Relaxed structures from a DFT study of Gd on C's site in SiC (P63mc)

They can include metastable forms and reference structures, such as a clean host or a free molecule. Learned potentials proposed many of the starting structures, and made any amorphous part.

A periodic cell (C47GdSi48, charge -1), relaxed in r2SCAN:
96
Lattice="0 0 10.0772 9.2335 5.3309 0 0 10.6619 0" pbc="T T T"
Si 3.083 5.345 0.011
Si 6.15 10.676 0.008
C 6.117 5.362 1.817
C 4.698 7.958 1.839
C 3.103 10.703 1.819
C 4.545 13.284 1.843
C 1.534 2.694 1.879
C 3.066 5.325 1.886
C 1.562 7.894 1.869
C 7.696 8.021 1.874
C 9.23 10.635 1.878
C 6.153 10.658 1.88
C 7.679 13.234 1.869
Gd 0.013 9.762 2.054
Si 3.03 1.769 2.487
Si 1.543 4.444 2.506
Si 4.581 4.397 2.505
Si 0.001 7.025 2.538
Si 3.152 7.102 2.536
Si 6.201 7.095 2.483
Si 9.229 7.106 2.526
Si 4.642 9.726 2.508
Si 7.677 9.771 2.504
Si 6.082 12.436 2.537
Si 6.86 3.999 2.818
Si 2.384 9.324 2.824
C 3.062 1.784 4.396
C 7.685 4.441 4.423
C 1.534 4.468 4.401
C 4.585 4.454 4.417
C -0.001 7.116 4.427
C 3.088 7.096 4.441
C 6.171 7.112 4.395
C 1.548 9.773 4.422
C 4.648 9.787 4.419
C 7.693 9.799 4.399
C 6.144 12.429 4.44
C 0 1.861 4.456
Si -0.001 0.068 4.989
Si 1.535 2.706 5.029
Si 4.604 2.675 5.032
Si 4.631 8.005 5.031
Si 7.699 8.036 5.028
Si 9.232 10.662 5.037
Si 3.065 5.333 5.054
Si 6.126 5.352 5.05
Si 1.546 7.981 5.078
Si 3.11 10.686 5.05
Si 6.167 10.668 5.053
Si 7.688 13.315 5.079
C 0.001 0.017 6.89
C 1.55 2.704 6.904
C 4.611 2.679 6.922
C 0.001 5.344 6.926
C 3.068 5.345 6.934
C 6.138 5.341 6.914
C 1.538 8.007 6.949
C 4.625 8.011 6.921
C 7.686 8.034 6.902
C 3.095 10.672 6.913
C 6.168 10.677 6.934
C 7.7 13.339 6.951
Si 1.564 0.929 7.492
Si 0.001 3.566 7.546
Si 7.673 6.26 7.491
Si 3.079 3.576 7.561
Si 6.149 3.566 7.554
Si 1.537 6.225 7.569
Si 4.605 6.236 7.554
Si 0.003 8.912 7.57
Si 3.088 8.897 7.555
Si 6.159 8.907 7.56
Si 4.631 11.566 7.553
Si 7.7 11.556 7.57
C 1.598 0.961 9.345
C 7.637 6.29 9.346
C 0.002 3.566 9.44
C 3.08 3.584 9.442
C 6.15 3.563 9.446
C 4.61 6.232 9.432
C 3.088 8.897 9.447
C 6.158 8.915 9.439
C 4.626 11.563 9.429
C 1.534 6.227 9.453
C 0.004 8.928 9.47
C 7.701 11.559 9.452
Si 0 0.19 9.875
Si 6.156 5.351 10.042
Si 3.076 10.687 10.042
Si 1.55 2.694 10.074
Si 4.591 2.666 10.068
Si 1.557 7.997 10.062
Si 4.644 7.999 10.066
Si 7.684 8.025 10.072
Si 9.232 10.667 10.076
Si 7.682 13.329 10.061

A periodic cell (C47GdSi48, charge +1), relaxed in r2SCAN:
96
Lattice="0 0 10.0772 9.2335 5.3309 0 0 10.6619 0" pbc="T T T"
Si 4.615 2.682 0.026
Si 3.08 5.339 0.027
Si 6.158 5.329 0.031
Si 4.628 7.99 0.02
Si 7.692 8.031 0.02
Si 6.165 10.673 0.032
Si 9.226 10.678 0.027
Si 7.68 13.339 0.027
Gd 0.602 10.573 1.176
C 1.518 2.629 1.886
C 4.596 2.668 1.903
C 3.052 5.32 1.899
C 6.123 5.333 1.908
C 1.531 8.005 1.905
C 4.597 7.988 1.9
C 7.623 8.07 1.901
C 3.094 10.64 1.91
C 6.133 10.673 1.904
C 9.228 10.666 1.905
C 7.661 13.278 1.909
Si 3.069 1.772 2.542
Si 1.52 4.421 2.511
Si 4.598 4.446 2.524
Si 3.075 7.082 2.52
Si 6.135 7.103 2.524
Si 4.637 9.76 2.52
Si 7.666 9.816 2.527
Si 6.131 12.432 2.526
Si 9.21 12.44 2.539
Si 9.116 7.219 2.648
Si 7.697 15.095 2.55
Si 1.862 9.567 2.919
C 4.607 4.438 4.416
C 1.538 4.452 4.403
C 0.006 7.119 4.436
C 3.086 7.097 4.421
C 6.158 7.106 4.422
C 4.643 9.768 4.418
C 7.696 9.793 4.42
C 3.072 12.432 4.434
C 6.145 12.437 4.418
C 7.677 4.433 4.473
C 9.223 7.145 4.521
C 1.605 9.74 4.685
Si 1.545 2.699 5.038
Si 4.62 2.67 5.044
Si 0.003 5.335 5.043
Si 3.078 5.324 5.042
Si 6.138 5.324 5.031
Si 9.223 5.332 5.017
Si 4.625 7.993 5.044
Si 6.165 10.671 5.05
Si 7.676 13.321 5.037
Si 1.563 7.932 5.116
Si 7.673 8.033 5.053
Si 3.159 10.671 5.101
C 1.556 2.721 6.905
C 4.622 2.677 6.937
C 0.001 5.334 6.937
C 3.073 5.334 6.937
C 6.109 5.332 6.915
C 4.617 8 6.934
C 7.67 8.051 6.924
C 3.147 10.667 6.948
C 6.158 10.674 6.94
C 7.667 13.302 6.918
C 9.223 5.343 7.029
C 1.561 7.952 6.969
Si 1.679 0.981 7.455
Si 7.54 6.318 7.488
Si 9.223 14.075 7.498
Si 3.099 3.575 7.574
Si 6.153 3.561 7.573
Si 1.542 6.188 7.598
Si 4.591 6.229 7.579
Si 3.094 8.882 7.571
Si 6.133 8.915 7.582
Si 9.232 8.9 7.567
Si 7.694 11.537 7.58
Si 4.656 11.578 7.591
Si 9.196 5.385 8.945
C 1.613 0.942 9.296
C 7.651 6.269 9.399
C 9.225 14.207 9.38
C -0.001 3.571 9.459
C 3.084 3.569 9.465
C 6.158 3.566 9.466
C 1.538 6.226 9.485
C 4.618 6.221 9.468
C 3.098 8.883 9.454
C 6.151 8.903 9.47
C 4.639 11.572 9.477
C 7.697 11.561 9.468
Si 1.539 2.694 10.059
Si 1.558 8.01 10.074
Si 3.129 10.651 10.053

A periodic cell (C47GdSi48, charge +1, atomic moments summing to 1.2 μB), relaxed in r2SCAN:
96
Lattice="0 0 10.0772 9.2335 5.3309 0 0 10.6619 0" pbc="T T T"
C 1.533 7.918 1.834
C 7.621 8.036 1.833
C 1.587 2.722 1.887
C 4.631 2.675 1.873
C 3.082 5.313 1.871
C 6.112 5.323 1.862
C 4.654 7.962 1.854
C 3.154 10.674 1.889
C 6.142 10.677 1.872
C 9.224 10.712 1.854
C 7.665 13.294 1.862
Gd 0.743 0.428 2.224
Si 3.15 1.819 2.548
Si 4.6 4.435 2.509
Si 7.61 4.394 2.468
Si 1.532 4.508 2.529
Si 3.122 7.048 2.5
Si 6.162 7.081 2.5
Si 4.673 9.737 2.529
Si 7.667 9.842 2.5
Si 6.14 12.43 2.509
Si 9.212 12.459 2.501
Si 9.167 8.036 2.81
Si 2.316 9.25 2.815
C 3.069 1.772 4.429
C 1.535 4.449 4.429
C 4.598 4.43 4.4
C 7.654 4.419 4.404
C 3.074 7.078 4.408
C 6.149 7.094 4.397
C 9.226 7.128 4.424
C 1.553 9.757 4.425
C 4.62 9.767 4.429
C 7.667 9.786 4.408
C 6.134 12.43 4.4
C 9.217 12.441 4.398
Si 4.617 2.666 5.044
Si 6.13 5.315 5.019
Si 9.186 5.304 5.018
Si 4.611 7.981 5.035
Si 9.217 10.665 5.035
Si 7.668 13.313 5.02
Si 1.554 2.677 5.085
Si 3.077 5.313 5.055
Si 1.524 7.945 5.061
Si 7.643 8.01 5.061
Si 3.096 10.67 5.086
Si 6.14 10.671 5.055
C 4.601 2.657 6.924
C 3.064 5.312 6.932
C 6.126 5.317 6.899
C 9.21 5.318 6.899
C 1.53 7.975 6.922
C 4.6 7.983 6.919
C 7.671 8 6.921
C 6.132 10.66 6.932
C 9.214 10.654 6.919
C 7.667 13.309 6.899
C 1.524 2.654 6.954
C 3.06 10.655 6.955
Si 6.141 3.546 7.543
Si 4.597 6.207 7.549
Si 7.648 6.217 7.508
Si 7.674 11.54 7.549
Si 9.207 14.177 7.509
Si 1.51 0.872 7.564
Si 3.07 3.543 7.567
Si 1.525 6.197 7.553
Si 3.066 8.868 7.556
Si 6.128 8.885 7.553
Si 9.213 8.883 7.556
Si 4.603 11.549 7.567
C 6.136 3.543 9.437
C 1.524 6.202 9.436
C 4.583 6.204 9.434
C 7.611 6.229 9.379
C 3.063 8.869 9.449
C 6.132 8.883 9.436
C 9.212 8.881 9.449
C 7.665 11.529 9.434
C 9.198 14.14 9.379
C 1.483 0.856 9.493
C 3.061 3.537 9.453
C 4.593 11.546 9.453
Si 9.074 5.24 9.899
Si 1.52 7.977 10.044
Si 7.667 7.992 10.044
Si 1.513 2.672 10.063
Si 4.601 2.657 10.067
Si 3.057 5.318 10.067
Si 6.109 5.322 10.056
Si 4.612 7.974 10.06
Si 3.071 10.637 10.064
Si 6.134 10.652 10.068
Si 9.211 10.67 10.061
Si 7.662 13.292 10.056

A periodic cell (C47GdSi48, charge +3), relaxed in r2SCAN:
96
Lattice="0 0 10.0772 9.2335 5.3309 0 0 10.6619 0" pbc="T T T"
Si 1.543 2.686 0.016
Si 4.609 2.661 0.018
Si 0.011 5.337 0.024
Si 3.066 5.343 0.023
Si 4.628 8.003 0.023
Si 6.16 10.645 0.023
Si 3.097 10.655 0.016
Gd 8.734 15.703 1.095
C 1.598 2.703 1.91
C 4.638 2.677 1.898
C 0.017 5.346 1.906
C 6.161 5.314 1.906
C 3.067 5.378 1.899
C 7.765 7.89 1.893
C 4.638 8.004 1.905
C 1.482 8.112 1.895
C 6.188 10.627 1.899
C 3.137 10.695 1.91
C 7.682 13.338 1.906
Si 3.124 1.805 2.542
Si 1.559 4.482 2.538
Si 4.589 4.453 2.524
Si 3.081 7.154 2.53
Si 4.66 9.77 2.538
Si 7.737 9.751 2.53
Si 6.15 12.408 2.524
Si 6.167 7.093 2.552
Si 9.226 12.456 2.553
Si 0.147 1.852 2.679
Si 1.677 9.861 2.683
Si 7.373 14.917 2.913
C 3.088 1.783 4.432
C 4.6 4.445 4.418
C 1.542 4.456 4.424
C 3.082 7.117 4.413
C 6.162 7.098 4.438
C 4.629 9.769 4.424
C 7.704 9.772 4.413
C 6.149 12.423 4.418
C 9.228 12.449 4.439
C 0.021 1.796 4.516
C 1.565 9.782 4.519
C 7.636 4.408 4.677
Si 3.072 5.343 5.049
Si 1.555 7.977 5.049
Si 7.687 8.02 5.048
Si 6.163 10.651 5.048
Si 0.004 0.003 5.061
Si 1.577 2.7 5.065
Si 4.623 2.669 5.051
Si 0.004 5.33 5.052
Si 6.082 5.343 5.111
Si 4.618 8 5.051
Si 3.127 10.677 5.066
Si 7.669 13.257 5.112
C 1.568 2.718 6.932
C 4.624 2.669 6.938
C 0.004 5.328 6.94
C 3.076 5.34 6.939
C 1.571 7.969 6.917
C 4.616 8.001 6.94
C 7.688 8.038 6.917
C 3.138 10.661 6.932
C 6.163 10.656 6.939
C 0.014 0.008 7.015
C 6.095 5.333 6.958
C 7.666 13.274 6.958
Si 1.716 0.99 7.49
Si 7.554 6.305 7.473
Si 0.004 8.72 7.473
Si 6.144 3.547 7.571
Si 0.009 3.566 7.571
Si 3.109 3.583 7.584
Si 1.544 6.202 7.577
Si 4.58 6.24 7.589
Si 3.093 8.886 7.571
Si 6.143 8.898 7.577
Si 7.694 11.507 7.59
Si 4.658 11.562 7.585
Si 0.052 0.03 8.888
C 7.658 6.24 9.335
C 0 8.842 9.335
C 1.578 0.911 9.411
C 6.146 3.548 9.455
C 0.012 3.558 9.464
C 3.084 3.565 9.476
C 1.538 6.234 9.473
C 4.601 6.232 9.478
C 3.088 8.893 9.465
C 6.168 8.877 9.472
C 4.629 11.55 9.476
C 7.698 11.529 9.479
Si 6.103 5.315 10.05
Si 1.555 8.013 10.064
Si 7.717 8.002 10.063
Si 7.654 13.289 10.051

A periodic cell (C47GdSi48, charge +3, atomic moments summing to 1.2 μB), relaxed in r2SCAN:
96
Lattice="0 0 10.0772 9.2335 5.3309 0 0 10.6619 0" pbc="T T T"
Si 1.549 2.691 0.019
Si 0.015 5.339 0.022
Si 3.069 5.343 0.015
Si 1.57 8.006 0.015
Si 4.629 8.007 0.021
Si 7.719 8.019 0.007
Si 6.163 10.65 0.013
Si 3.103 10.657 0.019
Si 4.607 13.319 0.006
Gd 8.595 5.034 1.335
C 1.597 2.716 1.902
C 0.01 5.343 1.902
C 6.131 5.332 1.882
C 3.069 5.359 1.891
C 1.546 8.016 1.906
C 4.636 7.996 1.901
C 7.728 7.967 1.903
C 6.177 10.632 1.889
C 3.14 10.681 1.902
C 4.617 13.322 1.884
C 7.695 13.314 1.882
Si 4.546 4.437 2.523
Si 1.552 4.48 2.533
Si 0.018 7.113 2.55
Si 3.096 7.12 2.533
Si 4.651 9.764 2.531
Si 7.719 9.773 2.53
Si 3.099 12.447 2.535
Si 6.125 12.377 2.521
Si 0.11 1.89 2.649
Si 6.166 7.116 2.552
Si 1.665 9.795 2.625
Si 6.945 14.666 2.945
C 3.091 1.784 4.427
C 1.554 4.462 4.419
C 4.617 4.452 4.423
C 0.015 7.118 4.436
C 3.098 7.118 4.419
C 6.174 7.114 4.437
C 4.641 9.776 4.418
C 7.713 9.783 4.417
C 6.167 12.434 4.423
C 0.028 1.816 4.514
C 7.687 4.44 4.542
C 1.58 9.777 4.501
Si 0.017 5.333 5.05
Si 0.035 10.681 5.026
Si 1.581 2.707 5.059
Si 3.078 5.352 5.053
Si 6.117 5.369 5.099
Si 1.571 7.987 5.051
Si 4.627 8.01 5.051
Si 7.702 8.03 5.054
Si 3.13 10.674 5.052
Si 6.174 10.651 5.052
Si 4.624 13.33 5.051
Si 7.711 13.275 5.1
C 1.574 2.716 6.929
C 4.63 2.672 6.936
C 0.014 5.334 6.938
C 3.087 5.344 6.939
C 1.573 7.98 6.929
C 4.627 8.008 6.938
C 7.697 8.035 6.929
C 3.137 10.665 6.926
C 6.173 10.663 6.938
C 0.018 0.009 7.039
C 6.122 5.337 6.95
C 7.685 13.296 6.952
Si 1.709 0.986 7.491
Si 7.585 6.3 7.492
Si 0.016 8.749 7.498
Si 0.018 3.57 7.572
Si 3.111 3.586 7.577
Si 1.552 6.208 7.576
Si 4.592 6.246 7.574
Si 3.1 8.892 7.572
Si 6.153 8.901 7.576
Si 7.706 11.516 7.576
Si 4.66 11.56 7.575
Si 6.152 14.212 7.561
Si 0.071 10.7 8.969
C 1.593 0.922 9.417
C 6.15 3.55 9.448
C 7.685 6.229 9.393
C 0.007 8.878 9.407
C 0.017 3.561 9.464
C 3.088 3.569 9.466
C 1.54 6.235 9.467
C 4.601 6.239 9.461
C 3.091 8.896 9.464
C 6.171 8.879 9.467
C 4.634 11.549 9.464
C 7.705 11.534 9.464
Si 6.091 5.318 10.03
Si 7.659 13.29 10.039

A periodic cell (C47GdSi48, atomic moments summing to 0.5 μB), relaxed in r2SCAN:
96
Lattice="0 0 10.0772 9.2335 5.3309 0 0 10.6619 0" pbc="T T T"
C 6.08 5.362 1.826
C 3.137 10.693 1.83
C 1.54 2.683 1.879
C 3.047 5.313 1.87
C 1.579 7.897 1.881
C 4.667 7.969 1.857
C 7.689 8.015 1.875
C 9.23 10.638 1.874
C 6.179 10.655 1.867
C 7.667 13.241 1.88
C 4.564 13.29 1.853
Gd 0.014 9.761 2.092
Si 3.04 1.771 2.499
Si 1.529 4.431 2.509
Si 4.548 4.412 2.494
Si 0.002 7.024 2.545
Si 3.143 7.054 2.524
Si 6.189 7.101 2.497
Si 9.226 7.113 2.535
Si 4.692 9.752 2.494
Si 7.694 9.762 2.508
Si 6.091 12.409 2.526
Si 6.87 4.026 2.804
Si 2.372 9.345 2.81
C 3.064 1.788 4.401
C 7.684 4.44 4.412
C 1.536 4.469 4.401
C 4.595 4.458 4.404
C 0.001 7.115 4.429
C 3.088 7.108 4.425
C 6.17 7.117 4.399
C 1.553 9.772 4.412
C 4.638 9.788 4.404
C 7.693 9.8 4.399
C 6.147 12.438 4.428
C 0.001 1.864 4.461
Si 0.001 0.074 4.996
Si 1.536 2.708 5.038
Si 4.606 2.679 5.033
Si 3.066 5.338 5.047
Si 4.632 8.007 5.031
Si 7.699 8.038 5.036
Si 6.167 10.67 5.047
Si 9.232 10.661 5.043
Si 6.127 5.36 5.052
Si 1.542 7.982 5.079
Si 3.109 10.693 5.053
Si 7.693 13.314 5.079
C 0 0.016 6.894
C 1.548 2.702 6.91
C 4.612 2.68 6.919
C -0.001 5.344 6.927
C 3.07 5.346 6.927
C 6.139 5.34 6.913
C 1.538 8.009 6.948
C 4.622 8.011 6.918
C 7.685 8.032 6.909
C 3.093 10.671 6.913
C 6.162 10.677 6.927
C 7.699 13.34 6.949
Si 1.563 0.927 7.5
Si 7.672 6.257 7.5
Si 0.001 3.566 7.55
Si 3.079 3.574 7.558
Si 6.149 3.566 7.554
Si 1.536 6.225 7.564
Si 4.606 6.236 7.551
Si 0.003 8.911 7.571
Si 3.088 8.897 7.553
Si 6.157 8.905 7.558
Si 4.628 11.567 7.551
Si 7.699 11.557 7.564
C 1.595 0.951 9.359
C 0.002 3.564 9.444
C 3.08 3.58 9.441
C 6.149 3.563 9.447
C 1.534 6.228 9.449
C 4.607 6.234 9.432
C 7.64 6.282 9.36
C 3.088 8.896 9.446
C 6.156 8.911 9.441
C 4.626 11.563 9.431
C 7.702 11.561 9.449
C 0.005 8.924 9.478
Si 0 0.176 9.9
Si 6.149 5.35 10.039
Si 3.081 10.681 10.039
Si 1.549 2.69 10.072
Si 4.595 2.668 10.065
Si -0.001 5.335 10.069
Si 3.078 5.342 10.069
Si 1.558 7.997 10.058
Si 4.637 8.001 10.064
Si 7.685 8.021 10.071
Si 6.155 10.675 10.067
Si 7.68 13.331 10.058

A periodic cell (C47GdSi48, charge +2, atomic moments summing to 0.7 μB), relaxed in r2SCAN:
96
Lattice="0 0 10.0772 9.2335 5.3309 0 0 10.6619 0" pbc="T T T"
Si 4.613 2.679 0.023
Si 3.081 5.328 0.024
Si 6.144 5.328 0.019
Si 4.63 7.996 0.018
Si 7.697 8.021 0.018
Si 6.167 10.673 0.025
Si 9.227 10.671 0.024
Gd 0.533 10.371 1.14
C 1.515 2.632 1.899
C 4.606 2.675 1.903
C 3.051 5.321 1.898
C 6.099 5.357 1.904
C 1.55 8.007 1.901
C 4.602 8.011 1.898
C 7.645 8.047 1.904
C 3.083 10.655 1.903
C 6.159 10.696 1.9
C 9.228 10.676 1.904
C 7.714 13.369 1.896
Si 3.073 1.782 2.545
Si 1.521 4.436 2.522
Si 4.582 4.448 2.528
Si 3.088 7.085 2.52
Si 6.127 7.128 2.531
Si 4.647 9.784 2.521
Si 7.679 9.812 2.531
Si 6.155 12.467 2.522
Si 9.23 12.45 2.544
Si 7.597 4.494 2.627
Si 9.137 7.185 2.636
Si 1.902 9.571 2.919
C 4.608 4.441 4.418
C 1.537 4.451 4.411
C 0.009 7.123 4.435
C 3.089 7.097 4.418
C 6.154 7.114 4.424
C 4.638 9.778 4.417
C 7.697 9.793 4.42
C 3.075 12.434 4.435
C 6.153 12.447 4.411
C 7.671 4.445 4.498
C 9.225 7.136 4.505
C 1.602 9.745 4.678
Si 1.549 2.695 5.042
Si 4.621 2.672 5.046
Si 0.003 5.336 5.045
Si 3.078 5.325 5.045
Si 6.122 5.341 5.049
Si 9.228 5.339 5.038
Si 4.621 8.001 5.046
Si 6.166 10.676 5.046
Si 7.68 13.316 5.041
Si 1.569 7.932 5.111
Si 7.673 8.032 5.051
Si 3.156 10.68 5.111
C 1.552 2.715 6.913
C 4.622 2.676 6.936
C 0 5.333 6.937
C 3.075 5.331 6.937
C 6.104 5.334 6.922
C 4.616 8.004 6.934
C 7.673 8.05 6.923
C 6.16 10.676 6.937
C 7.665 13.302 6.913
C 9.223 5.343 7.023
C 1.569 7.949 6.96
C 3.141 10.671 6.959
Si 1.678 0.981 7.476
Si 7.533 6.32 7.487
Si 9.229 14.063 7.476
Si 3.097 3.573 7.575
Si 6.149 3.56 7.569
Si 1.544 6.183 7.59
Si 4.586 6.233 7.581
Si 3.095 8.883 7.57
Si 6.135 8.917 7.579
Si 9.232 8.9 7.57
Si 7.694 11.537 7.576
Si 4.658 11.578 7.59
Si 9.186 5.368 8.925
C 1.585 0.923 9.337
C 0.001 8.845 9.341
C 7.652 6.254 9.402
C 3.077 3.558 9.468
C 6.154 3.565 9.461
C 1.541 6.207 9.476
C 4.613 6.224 9.471
C 3.095 8.883 9.454
C 6.157 8.9 9.47
C 9.232 8.894 9.463
C 4.637 11.569 9.478
C 7.699 11.562 9.468
Si 1.531 2.684 10.075
Si 1.575 7.972 10.053
Si 3.126 10.654 10.053
Si 7.68 13.338 10.075

A periodic cell (C47GdSi48, charge +5), relaxed in r2SCAN:
96
Lattice="0 0 10.0772 9.2335 5.3309 0 0 10.6619 0" pbc="T T T"
Si 1.549 2.69 0.01
Si 0.014 5.337 0.013
Si 4.629 8.005 0.013
Si 3.104 10.658 0.009
Gd 8.542 4.934 1.339
C 1.611 2.712 1.901
C 4.639 2.678 1.888
C 6.119 5.298 1.898
C 0.006 5.352 1.897
C 3.028 5.397 1.874
C 7.765 7.883 1.9
C 4.637 7.991 1.897
C 1.477 8.114 1.901
C 6.186 10.583 1.874
C 3.153 10.702 1.901
C 7.648 13.312 1.898
Si 1.54 4.489 2.535
Si 4.489 4.47 2.49
Si 3.08 7.163 2.537
Si 7.745 9.746 2.537
Si 4.657 9.751 2.535
Si 6.115 12.314 2.49
Si 3.118 1.801 2.551
Si 6.161 7.093 2.564
Si 9.223 12.451 2.564
Si 0.162 1.887 2.674
Si 1.716 9.858 2.674
Si 6.815 3.934 3.017
C 3.101 1.791 4.433
C 4.669 4.44 4.39
C 1.57 4.462 4.416
C 0.024 7.119 4.441
C 3.1 7.132 4.416
C 6.177 7.123 4.441
C 4.649 9.79 4.416
C 7.727 9.781 4.415
C 6.179 12.485 4.39
C 0.039 1.808 4.514
C 7.691 4.441 4.515
C 1.585 9.792 4.514
Si 0.036 0.02 5.046
Si 3.089 5.363 5.041
Si 6.19 10.655 5.041
Si 1.594 2.711 5.072
Si 4.622 2.669 5.062
Si 0.031 5.332 5.057
Si 6.136 5.394 5.11
Si 1.573 7.99 5.062
Si 4.633 8.022 5.057
Si 7.706 8.029 5.062
Si 3.144 10.687 5.071
Si 7.739 13.278 5.11
C 1.577 2.717 6.935
C 4.634 2.675 6.936
C 0.02 5.333 6.938
C 3.098 5.345 6.924
C 1.574 7.987 6.934
C 4.629 8.013 6.938
C 7.704 8.031 6.934
C 3.142 10.669 6.934
C 6.178 10.672 6.924
C 0.017 0.009 7.041
C 6.126 5.336 6.951
C 7.684 13.299 6.951
Si 1.711 0.988 7.494
Si 7.584 6.298 7.498
Si 0.013 8.749 7.499
Si 0.023 3.571 7.574
Si 3.113 3.588 7.574
Si 6.152 3.551 7.556
Si 1.555 6.212 7.568
Si 4.594 6.251 7.568
Si 3.104 8.896 7.574
Si 6.158 8.902 7.567
Si 7.711 11.514 7.568
Si 4.664 11.563 7.574
Si 0.069 0.039 8.969
C 1.587 0.916 9.425
C 6.144 3.547 9.443
C 7.684 6.207 9.418
C 9.217 14.213 9.419
C 0.018 3.558 9.467
C 3.086 3.571 9.467
C 1.533 6.246 9.464
C 4.596 6.239 9.457
C 3.09 8.898 9.467
C 6.177 8.866 9.463
C 4.636 11.548 9.467
C 7.701 11.523 9.457
Si 6.072 5.307 10.02
Si 7.632 13.267 10.021
Si 4.606 2.659 10.068
Si 3.057 5.352 10.07
Si 1.56 8.023 10.075
Si 7.728 8.001 10.074
Si 6.163 10.632 10.07

A periodic cell (C47GdSi48, charge +4, atomic moments summing to 0.6 μB), relaxed in r2SCAN:
96
Lattice="0 0 10.0772 9.2335 5.3309 0 0 10.6619 0" pbc="T T T"
Si 1.549 2.692 0.012
Si 4.604 2.658 0.005
Si 0.014 5.338 0.018
Si 3.063 5.348 0.011
Si 4.63 8.005 0.018
Si 6.163 10.64 0.011
Si 3.105 10.658 0.012
Gd 8.594 15.623 1.263
C 1.605 2.711 1.903
C 4.625 2.67 1.884
C 0.013 5.35 1.901
C 6.138 5.324 1.877
C 3.053 5.383 1.889
C 7.765 7.897 1.899
C 4.64 7.998 1.9
C 1.489 8.108 1.9
C 6.186 10.613 1.889
C 3.149 10.698 1.903
C 7.68 13.316 1.877
Si 3.119 1.802 2.542
Si 1.552 4.489 2.538
Si 4.543 4.451 2.522
Si 3.089 7.151 2.538
Si 4.663 9.761 2.538
Si 7.738 9.759 2.538
Si 6.126 12.371 2.522
Si 6.167 7.099 2.555
Si 9.231 12.453 2.556
Si 0.153 1.894 2.675
Si 1.719 9.846 2.677
Si 6.945 4.009 2.951
C 3.097 1.788 4.43
C 1.554 4.461 4.421
C 4.616 4.455 4.421
C 0.011 7.119 4.437
C 3.09 7.125 4.418
C 6.171 7.112 4.437
C 4.64 9.777 4.421
C 7.716 9.775 4.419
C 6.166 12.432 4.421
C 0.034 1.806 4.513
C 7.687 4.438 4.548
C 1.58 9.788 4.514
Si 0.03 0.017 5.05
Si 1.59 2.708 5.067
Si 4.627 2.671 5.055
Si 0.017 5.331 5.053
Si 3.077 5.354 5.053
Si 6.113 5.368 5.102
Si 1.564 7.984 5.056
Si 4.626 8.011 5.053
Si 7.697 8.024 5.056
Si 6.175 10.649 5.053
Si 3.141 10.684 5.067
Si 7.705 13.271 5.102
C 1.574 2.717 6.932
C 4.629 2.672 6.938
C 0.014 5.332 6.939
C 3.084 5.346 6.938
C 1.57 7.981 6.929
C 4.625 8.007 6.938
C 7.697 8.03 6.928
C 3.14 10.666 6.932
C 6.172 10.659 6.938
C 0.015 0.009 7.037
C 6.119 5.335 6.95
C 7.68 13.293 6.951
Si 1.716 0.99 7.492
Si 7.576 6.298 7.49
Si 0.009 8.742 7.49
Si 6.148 3.549 7.559
Si 0.018 3.569 7.571
Si 3.111 3.588 7.578
Si 1.55 6.209 7.576
Si 4.588 6.246 7.572
Si 3.1 8.892 7.571
Si 6.153 8.899 7.575
Si 7.704 11.511 7.572
Si 4.663 11.561 7.577
Si 0.068 0.039 8.951
C 1.588 0.917 9.419
C 6.146 3.548 9.446
C 7.684 6.218 9.391
C 9.227 14.206 9.391
C 0.018 3.559 9.464
C 3.086 3.571 9.468
C 1.536 6.244 9.471
C 4.597 6.239 9.46
C 3.091 8.898 9.464
C 6.175 8.869 9.47
C 4.636 11.549 9.468
C 7.702 11.523 9.461
Si 6.081 5.315 10.021
Si 7.643 13.271 10.021
Si 1.563 8.021 10.073
Si 7.727 8.005 10.073

A periodic cell (C47GdSi48, charge -1), relaxed in r2SCAN:
96
Lattice="0 0 10.0772 9.2335 5.3309 0 0 10.6619 0" pbc="T T T"
Si 4.627 2.675 0.018
Si 0.003 5.334 0.008
Si 3.089 5.345 0.021
Si 1.543 7.989 0.003
Si 4.614 8.01 0.012
Si 6.155 10.672 0.015
Si 7.696 13.325 0.004
Si 9.221 7.15 1.547
C 0.011 10.599 1.823
C 1.598 2.707 1.897
C 4.623 2.671 1.904
C 0 5.321 1.894
C 3.09 5.347 1.903
C 6.156 5.338 1.888
C 1.542 7.974 1.889
C 4.612 8.007 1.896
C 7.626 8.028 1.888
C 3.092 10.664 1.884
C 6.158 10.671 1.9
C 7.693 13.314 1.891
Si 4.617 4.448 2.531
Si 1.552 4.468 2.541
Si 3.086 7.114 2.542
Si 6.133 7.113 2.543
Si 1.574 9.735 2.486
Si 4.627 9.779 2.526
Si 7.69 9.78 2.542
Si 3.088 12.441 2.533
Si 6.153 12.441 2.539
Si 9.23 12.426 2.523
Si 7.683 15.086 2.491
Gd 0.259 1.129 3.946
C 3.062 1.787 4.426
C 4.621 4.452 4.42
C 7.673 4.476 4.383
C 1.587 4.583 4.424
C 3.091 7.142 4.429
C 6.098 7.126 4.425
C 1.587 9.732 4.394
C 4.623 9.798 4.418
C 7.683 9.813 4.425
C 9.222 12.417 4.395
C 6.144 12.457 4.428
Si 4.606 2.682 5.049
Si 6.151 5.361 5.038
Si 4.609 8.026 5.047
Si 3.094 10.669 5.049
Si 6.158 10.686 5.046
Si 9.228 10.677 5.04
Si 3.118 5.391 5.052
Si 1.522 7.952 5.08
Si 7.668 8.03 5.096
Si 7.71 13.31 5.074
Si 1.631 2.891 5.173
Si 9.229 15.12 5.429
C 4.619 2.675 6.936
C 0.003 5.346 6.924
C 3.101 5.344 6.94
C 6.16 5.334 6.917
C 4.621 8.013 6.933
C 3.082 10.664 6.922
C 6.15 10.672 6.932
C 0.012 0.036 7.029
C 1.583 2.724 7.024
C 1.58 7.961 6.975
C 7.672 8.031 6.982
C 7.657 13.301 6.972
Si 7.681 6.244 7.547
Si 1.571 0.92 7.556
Si 3.117 3.586 7.599
Si 6.155 3.554 7.572
Si 1.56 6.205 7.584
Si 4.628 6.24 7.564
Si 0.005 8.827 7.582
Si 3.087 8.881 7.575
Si 6.141 8.907 7.572
Si 9.23 8.909 7.564
Si 7.686 11.543 7.579
Si 4.621 11.563 7.564
C 7.654 6.21 9.411
C 9.231 8.932 9.429
C 1.589 11.549 9.42
C 3.118 3.584 9.473
C 6.161 3.563 9.466
C 1.546 6.21 9.473
C 4.62 6.238 9.459
C 0.005 8.853 9.464
C 3.079 8.893 9.466
C 6.125 8.914 9.452
C 7.697 11.546 9.47
C 4.626 11.566 9.46
Si 0.006 0.018 9.999
Si 1.545 2.679 10.037
Si 7.684 8.005 10.026
Si 6.15 5.339 10.072
Si 3.093 10.67 10.069
